Relaxed structures from a DFT study of an adlayer of CN on Ni/Si-terminated NiSi(010) (axes b < a < c)

They can include metastable forms and reference structures, such as a clean host or a free molecule. Learned potentials proposed many of the starting structures, and made any amorphous part.

A slab (C10N10Ni40Si40), relaxed in rev-vdW-DF2 with the first 32 atoms held:
100
Lattice="11.2008 0 0 -5.6004 10.3126 0 0 0 25" pbc="T T F"
Ni 1.742 0.04 6
Ni 7.342 0.04 6
Si -0.473 0.931 6
Si 5.128 0.931 6
Ni 1.058 2.618 6
Ni 6.659 2.618 6
Si 3.273 3.509 6
Si 8.873 3.509 6
Ni 1.742 5.196 6
Ni 7.343 5.196 6
Si -0.473 6.087 6
Si 5.128 6.087 6
Ni 1.058 7.774 6
Ni 6.659 7.774 6
Si -2.328 8.666 6
Si 3.273 8.666 6
Si 2.328 1.647 7.682
Si 7.928 1.647 7.682
Ni -1.058 2.538 7.682
Ni 4.542 2.538 7.682
Si 0.473 4.225 7.682
Si 6.073 4.225 7.682
Ni -1.742 5.117 7.682
Ni 3.858 5.117 7.682
Si -3.273 6.803 7.682
Si 2.328 6.803 7.682
Ni -1.058 7.695 7.682
Ni 4.542 7.695 7.682
Si 0.473 9.382 7.682
Si 6.073 9.382 7.682
Ni -1.742 10.273 7.682
Ni 3.858 10.273 7.682
Si -0.408 0.9 9.281
Ni 1.063 2.638 9.331
Si 8.825 3.496 9.295
Si -0.439 6.091 9.305
Si -2.344 8.697 9.341
Si 3.209 8.66 9.267
Ni 1.749 0.057 9.412
Ni 7.302 0.054 9.363
Si 5.075 0.956 9.384
Ni 6.626 2.626 9.361
Si 3.304 3.536 9.374
Ni 1.763 5.203 9.4
Ni 7.354 5.218 9.364
Si 5.151 6.036 9.362
Ni 1.058 7.793 9.371
Ni 6.675 7.787 9.385
Ni 4.538 7.694 10.824
Ni -1.064 2.462 10.877
Ni -1.716 5.117 10.937
Ni 3.869 10.222 10.902
Si 7.948 1.636 11.01
Si 0.428 4.206 11.023
Si 6.107 4.198 11.042
Si 2.387 6.788 11.029
Ni -1.077 7.686 10.961
Si 0.385 9.43 11.048
Ni 3.81 0.024 11.143
Si 2.266 1.685 11.061
Ni 4.488 2.558 11.124
Si -3.245 6.841 11.09
Si 6.099 9.345 11.133
Ni 3.958 5.111 11.191
Si 8.96 3.489 12.533
Si 3.117 8.685 12.455
Ni 7.321 0.087 12.619
Si 10.686 0.863 12.582
Ni 0.876 2.626 12.633
Ni 7.469 5.186 12.597
Ni 1.704 5.273 12.599
Si -0.391 6.093 12.618
Ni 1.042 7.815 12.608
Si 5.23 1.024 12.731
Ni 6.827 2.671 12.722
Si 3.078 3.55 12.704
Si -2.369 8.812 12.706
Ni 6.729 7.769 12.793
Ni 1.662 0.192 12.974
Si 5.283 5.635 13.02
C 4.936 7.42 13.463
C 8.564 0.549 13.881
C 2.288 1.694 13.901
C -0.947 3.355 13.907
C -2.547 5.737 13.884
N 4.028 8.151 13.86
C -0.165 8.346 13.861
N 9.719 0.782 14.122
C 6.026 3.606 14.108
N -1.403 5.995 14.133
N -1.288 8.671 14.127
N 3.081 2.551 14.235
C 2.101 5.559 14.4
C -4.197 9.24 14.357
N 5.353 4.534 14.487
C 5.048 0.873 14.572
N -0.019 3.283 14.632
N -4.324 8.484 15.256
N 2.356 5.81 15.515
N 5.172 0.823 15.732

A slab (C10N10Ni40Si40), relaxed in rev-vdW-DF2 with the first 32 atoms held:
100
Lattice="11.2008 0 0 -5.6004 10.3126 0 0 0 25" pbc="T T F"
Ni 1.742 0.04 6
Ni 7.342 0.04 6
Si -0.473 0.931 6
Si 5.128 0.931 6
Ni 1.058 2.618 6
Ni 6.659 2.618 6
Si 3.273 3.509 6
Si 8.873 3.509 6
Ni 1.742 5.196 6
Ni 7.343 5.196 6
Si -0.473 6.087 6
Si 5.128 6.087 6
Ni 1.058 7.774 6
Ni 6.659 7.774 6
Si -2.328 8.666 6
Si 3.273 8.666 6
Si 2.328 1.647 7.682
Si 7.928 1.647 7.682
Ni -1.058 2.538 7.682
Ni 4.542 2.538 7.682
Si 0.473 4.225 7.682
Si 6.073 4.225 7.682
Ni -1.742 5.117 7.682
Ni 3.858 5.117 7.682
Si -3.273 6.803 7.682
Si 2.328 6.803 7.682
Ni -1.058 7.695 7.682
Ni 4.542 7.695 7.682
Si 0.473 9.382 7.682
Si 6.073 9.382 7.682
Ni -1.742 10.273 7.682
Ni 3.858 10.273 7.682
Si -0.425 0.898 9.296
Ni 1.066 2.627 9.336
Si 8.839 3.493 9.3
Ni 7.348 5.222 9.343
Si -0.448 6.099 9.318
Si 5.16 6.089 9.303
Si 3.232 8.643 9.295
Si -2.331 8.696 9.343
Ni 7.334 0.038 9.36
Ni 1.756 0.058 9.437
Si 5.118 0.95 9.368
Ni 6.655 2.627 9.432
Si 3.272 3.505 9.355
Ni 1.734 5.208 9.403
Ni 1.046 7.806 9.37
Ni 6.664 7.799 9.362
Ni -1.045 2.453 10.931
Ni -1.764 5.098 10.934
Ni 3.888 10.184 10.949
Si 7.994 1.564 11.027
Si 0.423 4.152 11.04
Si 6.053 4.283 11.016
Ni 3.852 5.145 10.978
Ni -1.073 7.717 11.007
Ni 4.511 7.661 10.964
Ni 3.892 0.018 11.1
Si 2.352 1.716 11.056
Ni 4.524 2.596 11.123
Si -3.236 6.844 11.053
Si 2.318 6.835 11.053
Si 6.061 9.307 11.088
Si 0.443 9.411 11.084
Ni 6.778 2.716 12.513
Ni 1.695 0.137 12.586
Si -0.405 0.954 12.59
Si 8.886 3.529 12.553
Ni 1.614 5.272 12.565
Si -0.478 6.142 12.579
Si 5.268 6.112 12.557
Si 3.21 8.677 12.648
Ni 7.316 0.061 12.704
Si 5.193 1.099 12.75
Si 3.23 3.66 12.721
Ni 7.371 5.23 12.672
Si -2.358 8.851 12.743
Ni 1.169 2.643 12.82
Ni 1.091 7.812 12.783
Ni 6.771 7.776 12.793
C 8.607 0.595 13.895
C -0.154 3.29 13.909
C -2.612 5.928 13.852
C -0.164 8.519 13.928
C 4.568 5.141 14.028
C 5.41 8.178 13.976
N 9.763 0.854 14.07
N -1.314 3.524 14.053
N -1.466 6.159 14.107
N 4.246 8.425 14.12
C 6.87 3.413 14.247
C 1.881 6.222 14.18
N -1.281 8.854 14.199
C 1.745 0.902 14.296
N 4.051 4.118 14.348
C 4.759 1.166 14.534
N 7.01 3.801 15.348
N 2.059 6.597 15.281
N 1.612 1.198 15.426
N 4.718 1.282 15.694

A slab (C12N12Ni40Si40), relaxed in rev-vdW-DF2 with the first 32 atoms held:
104
Lattice="11.2008 0 0 -5.6004 10.3126 0 0 0 25" pbc="T T F"
Ni 1.742 0.04 6
Ni 7.342 0.04 6
Si -0.473 0.931 6
Si 5.128 0.931 6
Ni 1.058 2.618 6
Ni 6.659 2.618 6
Si 3.273 3.509 6
Si 8.873 3.509 6
Ni 1.742 5.196 6
Ni 7.343 5.196 6
Si -0.473 6.087 6
Si 5.128 6.087 6
Ni 1.058 7.774 6
Ni 6.659 7.774 6
Si -2.328 8.666 6
Si 3.273 8.666 6
Si 2.328 1.647 7.682
Si 7.928 1.647 7.682
Ni -1.058 2.538 7.682
Ni 4.542 2.538 7.682
Si 0.473 4.225 7.682
Si 6.073 4.225 7.682
Ni -1.742 5.117 7.682
Ni 3.858 5.117 7.682
Si -3.273 6.803 7.682
Si 2.328 6.803 7.682
Ni -1.058 7.695 7.682
Ni 4.542 7.695 7.682
Si 0.473 9.382 7.682
Si 6.073 9.382 7.682
Ni -1.742 10.273 7.682
Ni 3.858 10.273 7.682
Si -0.454 0.919 9.323
Si 5.147 0.92 9.323
Ni 1.052 2.633 9.343
Ni 6.652 2.633 9.344
Si 3.257 3.516 9.321
Si 8.857 3.515 9.321
Si -0.454 6.076 9.323
Si 5.147 6.076 9.323
Ni 1.052 7.789 9.344
Ni 6.652 7.789 9.344
Si -2.344 8.672 9.321
Si 3.257 8.672 9.321
Ni 1.744 0.053 9.427
Ni 7.344 0.053 9.426
Ni 1.744 5.209 9.427
Ni 7.344 5.209 9.427
Si 2.351 1.717 11.035
Si 7.951 1.717 11.036
Ni -1.081 2.49 10.984
Ni 4.52 2.49 10.985
Si 0.421 4.167 11.043
Si 6.021 4.167 11.043
Ni -1.73 5.119 11.019
Ni 3.871 5.119 11.02
Si -3.25 6.873 11.036
Si 2.351 6.873 11.035
Ni -1.081 7.646 10.985
Ni 4.52 7.646 10.984
Si 0.421 9.323 11.043
Si 6.021 9.323 11.043
Ni -1.73 10.275 11.02
Ni 3.87 10.275 11.019
Ni 1.714 0.122 12.498
Ni 7.314 0.121 12.498
Ni 1.714 5.277 12.498
Ni 7.315 5.278 12.498
Si 3.156 3.628 12.628
Si 8.757 3.629 12.628
Si -2.444 8.786 12.628
Si 3.157 8.785 12.627
Si -0.432 0.874 12.677
Si 5.169 0.873 12.676
Si -0.432 6.029 12.676
Si 5.169 6.03 12.676
Ni 1.075 2.651 12.762
Ni 6.675 2.652 12.765
Ni 1.075 7.807 12.763
Ni 6.675 7.808 12.763
C -0.307 3.17 13.832
C 5.29 3.17 13.831
C -0.308 8.327 13.831
C 5.291 8.327 13.831
C 2.013 1.07 14.076
C 7.614 1.07 14.074
N -1.441 3.451 14.083
N 4.156 3.451 14.084
C 2.013 6.226 14.075
C 7.614 6.227 14.074
N -1.442 8.608 14.082
N 4.157 8.607 14.083
C 4.796 0.712 14.488
C 10.394 0.712 14.488
C -0.806 5.869 14.488
C 4.796 5.868 14.488
N 2.057 1.833 14.975
N 7.656 1.842 14.967
N -3.543 6.998 14.968
N 2.057 6.993 14.971
N 4.788 0.638 15.652
N 10.383 0.638 15.652
N -0.816 5.795 15.652
N 4.787 5.795 15.652

A slab (C12N12Ni40Si40), relaxed in rev-vdW-DF2 with the first 32 atoms held:
104
Lattice="11.2008 0 0 -5.6004 10.3126 0 0 0 25" pbc="T T F"
Ni 1.742 0.04 6
Ni 7.342 0.04 6
Si -0.473 0.931 6
Si 5.128 0.931 6
Ni 1.058 2.618 6
Ni 6.659 2.618 6
Si 3.273 3.509 6
Si 8.873 3.509 6
Ni 1.742 5.196 6
Ni 7.343 5.196 6
Si -0.473 6.087 6
Si 5.128 6.087 6
Ni 1.058 7.774 6
Ni 6.659 7.774 6
Si -2.328 8.666 6
Si 3.273 8.666 6
Si 2.328 1.647 7.682
Si 7.928 1.647 7.682
Ni -1.058 2.538 7.682
Ni 4.542 2.538 7.682
Si 0.473 4.225 7.682
Si 6.073 4.225 7.682
Ni -1.742 5.117 7.682
Ni 3.858 5.117 7.682
Si -3.273 6.803 7.682
Si 2.328 6.803 7.682
Ni -1.058 7.695 7.682
Ni 4.542 7.695 7.682
Si 0.473 9.382 7.682
Si 6.073 9.382 7.682
Ni -1.742 10.273 7.682
Ni 3.858 10.273 7.682
Si -0.452 0.928 9.321
Si 5.134 0.92 9.338
Ni 1.05 2.636 9.345
Si 3.255 3.51 9.326
Si 8.87 3.524 9.331
Si -0.464 6.075 9.336
Si 5.144 6.083 9.327
Ni 1.05 7.788 9.345
Si -2.342 8.675 9.327
Si 3.263 8.667 9.33
Ni 1.746 0.052 9.396
Ni 7.341 0.051 9.429
Ni 6.653 2.632 9.352
Ni 1.743 5.212 9.418
Ni 7.344 5.204 9.401
Ni 6.653 7.79 9.353
Si 2.327 1.695 11.037
Si 7.96 1.719 11.027
Ni -1.061 2.501 11.01
Ni 4.506 2.49 11.01
Si 0.431 4.188 11.044
Si 6.021 4.175 11.04
Ni 3.863 5.111 11.009
Si -3.275 6.842 11.04
Si 2.354 6.876 11.033
Ni -1.097 7.646 11
Ni 4.539 7.656 11.022
Si 0.414 9.319 11.04
Si 6.032 9.354 11.04
Ni -1.744 10.272 11.048
Ni 3.87 10.277 11.006
Ni -1.737 5.124 11.055
Ni 1.685 0.095 12.527
Ni 7.319 0.123 12.484
Ni 7.271 5.239 12.525
Ni 1.732 5.282 12.507
Si 8.761 3.612 12.638
Si -2.443 8.761 12.64
Si 3.165 8.793 12.638
Si -0.458 0.885 12.666
Si 5.174 0.864 12.687
Ni 6.669 2.644 12.75
Si 3.174 3.624 12.652
Si -0.417 6.023 12.697
Si 5.13 6.032 12.667
Ni 1.099 2.678 12.826
Ni 1.074 7.816 12.766
Ni 6.68 7.818 12.813
C -0.31 3.21 13.849
C 5.308 3.172 13.847
C -0.312 8.321 13.844
C 5.288 8.378 13.837
C 1.932 1.524 14.05
C 7.511 6.672 14.046
C 7.647 1.071 14.057
N 4.172 3.44 14.119
N -1.443 3.478 14.107
C 2.052 6.257 14.064
N -1.45 8.58 14.105
N 4.161 8.659 14.113
C 4.869 0.704 14.513
C 10.417 0.75 14.492
C -0.724 5.881 14.527
C 4.794 5.888 14.489
N 2.215 0.536 14.638
N 7.813 5.693 14.64
N 7.726 1.801 14.98
N 2.113 7.032 14.953
N 4.934 0.659 15.677
N 10.475 0.716 15.657
N -0.652 5.847 15.69
N 4.829 5.847 15.653

A slab (C12N12Ni40Si40), relaxed in rev-vdW-DF2 with the first 32 atoms held:
104
Lattice="11.2008 0 0 -5.6004 10.3126 0 0 0 25" pbc="T T F"
Ni 1.742 0.04 6
Ni 7.342 0.04 6
Si -0.473 0.931 6
Si 5.128 0.931 6
Ni 1.058 2.618 6
Ni 6.659 2.618 6
Si 3.273 3.509 6
Si 8.873 3.509 6
Ni 1.742 5.196 6
Ni 7.343 5.196 6
Si -0.473 6.087 6
Si 5.128 6.087 6
Ni 1.058 7.774 6
Ni 6.659 7.774 6
Si -2.328 8.666 6
Si 3.273 8.666 6
Si 2.328 1.647 7.682
Si 7.928 1.647 7.682
Ni -1.058 2.538 7.682
Ni 4.542 2.538 7.682
Si 0.473 4.225 7.682
Si 6.073 4.225 7.682
Ni -1.742 5.117 7.682
Ni 3.858 5.117 7.682
Si -3.273 6.803 7.682
Si 2.328 6.803 7.682
Ni -1.058 7.695 7.682
Ni 4.542 7.695 7.682
Si 0.473 9.382 7.682
Si 6.073 9.382 7.682
Ni -1.742 10.273 7.682
Ni 3.858 10.273 7.682
Si -0.458 0.928 9.325
Si 5.133 0.92 9.338
Ni 1.052 2.632 9.35
Ni 6.652 2.629 9.349
Si 3.256 3.509 9.326
Si 8.864 3.512 9.331
Si -0.448 6.076 9.32
Si 5.147 6.074 9.324
Ni 1.052 7.793 9.34
Ni 6.653 7.791 9.345
Si -2.338 8.683 9.323
Si 3.255 8.671 9.321
Ni 1.742 0.052 9.398
Ni 7.34 0.056 9.422
Ni 1.748 5.209 9.422
Ni 7.346 5.204 9.435
Si 2.322 1.687 11.046
Si 7.948 1.72 11.044
Ni -1.07 2.499 11.018
Ni 4.499 2.487 11.008
Si 0.426 4.185 11.042
Si 6.013 4.157 11.046
Ni -1.725 5.123 11.018
Ni 3.866 5.11 11.017
Si -3.237 6.875 11.019
Si 2.354 6.876 11.028
Ni 4.525 7.646 10.988
Ni -1.071 7.65 10.977
Si 0.427 9.327 11.042
Si 6.026 9.337 11.037
Ni 3.865 10.274 11.008
Ni -1.737 10.279 11.055
Ni 1.675 0.079 12.526
Ni 7.328 0.111 12.502
Ni 1.723 5.287 12.501
Ni 7.312 5.29 12.481
Si 3.149 3.622 12.64
Si 8.752 3.643 12.634
Si -2.435 8.762 12.631
Si 3.182 8.782 12.639
Si -0.468 0.873 12.667
Si 5.18 0.855 12.7
Si -0.422 6.041 12.676
Si 5.168 6.034 12.668
Ni 6.684 7.789 12.734
Ni 1.079 2.67 12.82
Ni 6.662 2.664 12.784
Ni 1.089 7.815 12.763
C -0.327 3.211 13.833
C 5.262 3.161 13.84
C -0.298 8.325 13.839
C 5.336 8.335 13.836
C 1.905 1.513 14.05
C 7.641 1.081 14.061
N 4.126 3.417 14.115
N -1.455 3.492 14.102
C 7.622 6.221 14.069
C 2.041 6.252 14.066
N -1.435 8.599 14.088
N 4.204 8.628 14.087
C 4.87 0.703 14.526
C 10.382 0.741 14.488
C -0.765 5.881 14.495
C 4.802 5.861 14.479
N 2.205 0.525 14.63
N 7.67 1.914 14.9
N -3.488 6.875 15.046
N 2.105 7.015 14.965
N 4.794 5.772 15.642
N 4.938 0.666 15.69
N 10.404 0.714 15.654
N -0.73 5.805 15.659

A slab (C12N12Ni40Si40), relaxed in rev-vdW-DF2 with the first 32 atoms held:
104
Lattice="11.2008 0 0 -5.6004 10.3126 0 0 0 25" pbc="T T F"
Ni 1.742 0.04 6
Ni 7.342 0.04 6
Si -0.473 0.931 6
Si 5.128 0.931 6
Ni 1.058 2.618 6
Ni 6.659 2.618 6
Si 3.273 3.509 6
Si 8.873 3.509 6
Ni 1.742 5.196 6
Ni 7.343 5.196 6
Si -0.473 6.087 6
Si 5.128 6.087 6
Ni 1.058 7.774 6
Ni 6.659 7.774 6
Si -2.328 8.666 6
Si 3.273 8.666 6
Si 2.328 1.647 7.682
Si 7.928 1.647 7.682
Ni -1.058 2.538 7.682
Ni 4.542 2.538 7.682
Si 0.473 4.225 7.682
Si 6.073 4.225 7.682
Ni -1.742 5.117 7.682
Ni 3.858 5.117 7.682
Si -3.273 6.803 7.682
Si 2.328 6.803 7.682
Ni -1.058 7.695 7.682
Ni 4.542 7.695 7.682
Si 0.473 9.382 7.682
Si 6.073 9.382 7.682
Ni -1.742 10.273 7.682
Ni 3.858 10.273 7.682
Si -0.428 0.935 9.3
Si 5.126 0.93 9.345
Ni 6.649 2.646 9.344
Ni 1.066 2.668 9.344
Si 8.844 3.508 9.297
Si 5.124 6.042 9.348
Si 3.226 8.655 9.299
Ni 1.774 0.056 9.415
Ni 7.336 0.051 9.394
Si 3.294 3.55 9.356
Ni 1.757 5.222 9.388
Ni 7.317 5.196 9.376
Si -0.469 6.117 9.354
Ni 1.045 7.779 9.366
Ni 6.661 7.752 9.363
Si -2.299 8.657 9.379
Ni -1.74 5.059 10.915
Ni 4.478 7.63 10.905
Si 5.963 9.352 10.922
Si 7.959 1.712 10.978
Si 2.411 1.759 10.984
Ni -1.062 2.493 10.961
Ni 4.56 2.509 11.014
Si 0.401 4.25 11.022
Si -3.201 6.814 11.014
Si 0.412 9.358 11.001
Ni 3.855 10.267 10.965
Si 6.076 4.188 11.093
Ni 3.882 5.125 11.145
Si 2.313 6.811 11.108
Ni -1.722 10.282 11.069
Ni -1.078 7.657 11.162
Ni 1.707 0.125 12.354
Ni 7.369 0.147 12.454
Ni 6.569 7.804 12.478
Si -0.436 0.836 12.624
Ni 1.058 2.591 12.64
Si 8.823 3.537 12.571
Ni 7.418 5.246 12.56
Ni 1.102 7.94 12.619
Si 3.156 8.757 12.593
Si 5.215 0.762 12.719
Si 3.057 3.704 12.744
Ni 1.524 5.282 12.652
Si -2.496 8.702 12.681
Ni 6.693 2.619 12.779
Si 5.265 5.984 12.769
Si -0.488 6.385 13.11
C 5.293 8.197 13.695
C 5.265 3.068 13.807
C -0.237 3.172 13.787
C 1.985 1.079 13.944
C 7.679 1.086 14.029
C -2.075 5.869 13.99
N 4.166 8.466 14.022
N 4.142 3.346 14.09
N -1.362 3.475 14.052
C 10.404 0.636 14.429
C 4.912 0.482 14.507
C 1.825 5.155 14.503
N 8.058 5.693 14.474
C 0.225 7.497 14.488
C -2.427 8.551 14.516
C 4.934 5.811 14.578
N 1.044 8.289 14.813
N 7.702 1.903 14.885
N 2.185 1.534 15.012
N 10.371 0.528 15.59
N 4.953 0.392 15.668
N 1.794 5.012 15.666
N 4.936 5.785 15.745
N -2.642 8.423 15.657

A slab (C16N16Ni40Si40), relaxed in rev-vdW-DF2 with the first 32 atoms held:
112
Lattice="11.2008 0 0 -5.6004 10.3126 0 0 0 25" pbc="T T F"
Ni 1.742 0.04 6
Ni 7.342 0.04 6
Si -0.473 0.931 6
Si 5.128 0.931 6
Ni 1.058 2.618 6
Ni 6.659 2.618 6
Si 3.273 3.509 6
Si 8.873 3.509 6
Ni 1.742 5.196 6
Ni 7.343 5.196 6
Si -0.473 6.087 6
Si 5.128 6.087 6
Ni 1.058 7.774 6
Ni 6.659 7.774 6
Si -2.328 8.666 6
Si 3.273 8.666 6
Si 2.328 1.647 7.682
Si 7.928 1.647 7.682
Ni -1.058 2.538 7.682
Ni 4.542 2.538 7.682
Si 0.473 4.225 7.682
Si 6.073 4.225 7.682
Ni -1.742 5.117 7.682
Ni 3.858 5.117 7.682
Si -3.273 6.803 7.682
Si 2.328 6.803 7.682
Ni -1.058 7.695 7.682
Ni 4.542 7.695 7.682
Si 0.473 9.382 7.682
Si 6.073 9.382 7.682
Ni -1.742 10.273 7.682
Ni 3.858 10.273 7.682
Si 5.194 0.941 9.272
Ni 6.695 2.635 9.322
Ni 0.953 2.664 9.271
Si 3.186 3.551 9.297
Ni 7.373 5.199 9.327
Si 5.163 6.122 9.334
Ni 1.103 7.78 9.337
Ni -3.863 10.301 9.319
Ni 7.4 0.04 9.377
Si 10.686 0.886 9.419
Ni 1.676 5.235 9.351
Si -0.533 6.132 9.389
Ni 6.749 7.793 9.426
Si -2.297 8.635 9.443
Si 3.386 8.751 9.444
Si 8.927 3.548 9.472
Si 2.313 1.691 10.704
Ni 4.503 2.468 10.796
Ni 3.855 5.068 10.842
Si 0.35 9.392 10.848
Ni 3.879 0.067 10.923
Si 5.978 4.159 10.95
Si 2.504 6.831 10.899
Ni 4.722 7.722 10.945
Si 7.895 1.685 11.011
Si 0.312 4.319 10.99
Ni -0.99 7.65 11.031
Ni -1.015 2.423 11.057
Ni -1.88 5.352 11.177
Si -5.005 9.51 11.158
Si 7.18 6.449 11.255
Ni 3.924 10.31 11.423
Ni 1.147 2.628 12.423
C 3.958 1.426 12.526
Ni 1.193 7.784 12.532
Ni 1.545 10.288 12.492
Ni 2.085 0.32 12.622
C -1.636 6.697 12.63
Ni 7.343 4.703 12.745
Ni 1.931 5.234 12.718
C 9.982 1.457 12.83
Ni 7.2 2.377 13.116
N 2.988 2.132 13.176
C 5.934 3.673 13.386
C 0.529 4.061 13.417
N -2.522 7.395 13.363
C 0.276 9.115 13.39
N 9.064 2.176 13.491
Ni 6.82 7.009 13.463
Si 3.36 9.243 13.505
N 2.859 7.554 13.575
Si 5.428 1.01 13.673
Si -0.057 6.234 13.672
C 3.311 6.363 13.657
Si 0.268 0.745 13.776
Si 3.095 3.719 13.896
N 4.836 4.143 13.935
Si -2.515 9.076 13.922
N -0.547 4.504 14.005
N -0.765 9.557 13.982
Si 8.992 3.833 14.084
C 5.902 8.344 14.092
N 5.099 9.274 14.167
Si 5.069 5.891 14.284
C 2.632 9.917 15.08
C 5.112 1.558 15.411
C -0.024 6.852 15.405
C 0.14 1.37 15.498
C 2.521 3.835 15.622
C -2.988 9.081 15.699
C 8.511 3.936 15.841
N 7.758 0.08 16.034
C 5.095 6.06 16.104
N -0.063 1.849 16.541
N 4.838 1.984 16.461
N 0.009 7.341 16.463
N 2.094 4.155 16.658
N -3.399 9.201 16.783
N 8.042 4.115 16.893
N 5.134 6.324 17.239

A slab (C16N16Ni40Si40), relaxed in rev-vdW-DF2 with the first 32 atoms held:
112
Lattice="11.2008 0 0 -5.6004 10.3126 0 0 0 25" pbc="T T F"
Ni 1.742 0.04 6
Ni 7.342 0.04 6
Si -0.473 0.931 6
Si 5.128 0.931 6
Ni 1.058 2.618 6
Ni 6.659 2.618 6
Si 3.273 3.509 6
Si 8.873 3.509 6
Ni 1.742 5.196 6
Ni 7.343 5.196 6
Si -0.473 6.087 6
Si 5.128 6.087 6
Ni 1.058 7.774 6
Ni 6.659 7.774 6
Si -2.328 8.666 6
Si 3.273 8.666 6
Si 2.328 1.647 7.682
Si 7.928 1.647 7.682
Ni -1.058 2.538 7.682
Ni 4.542 2.538 7.682
Si 0.473 4.225 7.682
Si 6.073 4.225 7.682
Ni -1.742 5.117 7.682
Ni 3.858 5.117 7.682
Si -3.273 6.803 7.682
Si 2.328 6.803 7.682
Ni -1.058 7.695 7.682
Ni 4.542 7.695 7.682
Si 0.473 9.382 7.682
Si 6.073 9.382 7.682
Ni -1.742 10.273 7.682
Ni 3.858 10.273 7.682
Si 3.11 3.537 9.21
Ni 7.421 0.056 9.329
Si 5.246 0.935 9.265
Ni 0.955 2.624 9.331
Ni 1.677 5.228 9.344
Si 5.188 6.101 9.318
Ni 6.653 7.806 9.28
Ni 1.686 0.061 9.398
Si 10.684 0.905 9.4
Si 8.971 3.502 9.435
Ni 7.37 5.142 9.382
Si -0.476 6.118 9.364
Ni 1.091 7.821 9.37
Si -2.358 8.69 9.363
Si 3.359 8.733 9.382
Ni 6.803 2.605 9.509
Ni 4.454 2.548 10.581
Ni 3.845 5.063 10.748
Ni 3.863 0.031 10.809
Si 2.503 6.829 10.84
Si 2.36 1.78 10.94
Si -3.296 6.808 10.902
Ni -1.083 7.687 10.919
Ni 4.644 7.704 10.935
Si 0.353 9.479 10.925
Si 5.943 4.193 11.002
Ni -1.699 5.173 11.046
Si 0.486 4.318 11.129
Ni -0.955 2.547 11.159
Si -5.01 9.364 11.189
Ni 3.923 10.232 11.197
Si 7.817 1.508 11.3
Ni 5.896 2.023 12.381
Ni 1.107 7.705 12.433
Ni 2.074 0.141 12.625
C 9.91 1.226 12.628
Ni 7.527 4.972 12.569
Ni 1.971 5.304 12.591
N 8.912 2.167 12.677
Ni 6.691 7.38 12.75
Ni 1.253 2.729 12.752
Ni 1.342 10.143 12.852
C 5.974 3.801 12.996
C -1.996 6.095 12.986
Si 3.331 9.109 13.104
Si -0.103 6.1 13.381
N -2.683 7.15 13.399
C 0.055 8.721 13.452
C 3.409 1.222 13.559
N 2.758 7.508 13.582
Si 0.168 0.706 13.717
N 2.914 2.382 13.703
C 3.339 6.38 13.698
Si 8.518 3.498 13.844
N 5.032 4.361 13.783
C 0.015 3.347 13.939
C 5.729 8.351 13.853
Si 3.256 4.076 13.954
Si -2.681 8.828 13.958
Si 5.149 0.743 14.139
Si 5.234 6.113 14.051
N 4.899 9.236 14.087
N -0.903 9.255 14.092
N -1.014 3.744 14.399
C 2.275 10.181 14.535
C -0.045 6.328 15.215
C 7.743 3.096 15.446
C 0.195 1.116 15.512
N 8.196 0.007 15.659
C 2.832 4.287 15.723
C -3.17 8.807 15.721
C 5.595 6.247 15.84
C 5.108 1.103 15.928
N -0.047 6.626 16.343
N 7.238 3.161 16.494
N 0.3 1.42 16.632
N 2.495 4.454 16.826
N -3.47 8.927 16.841
N 4.859 1.298 17.049
N 5.863 6.34 16.97
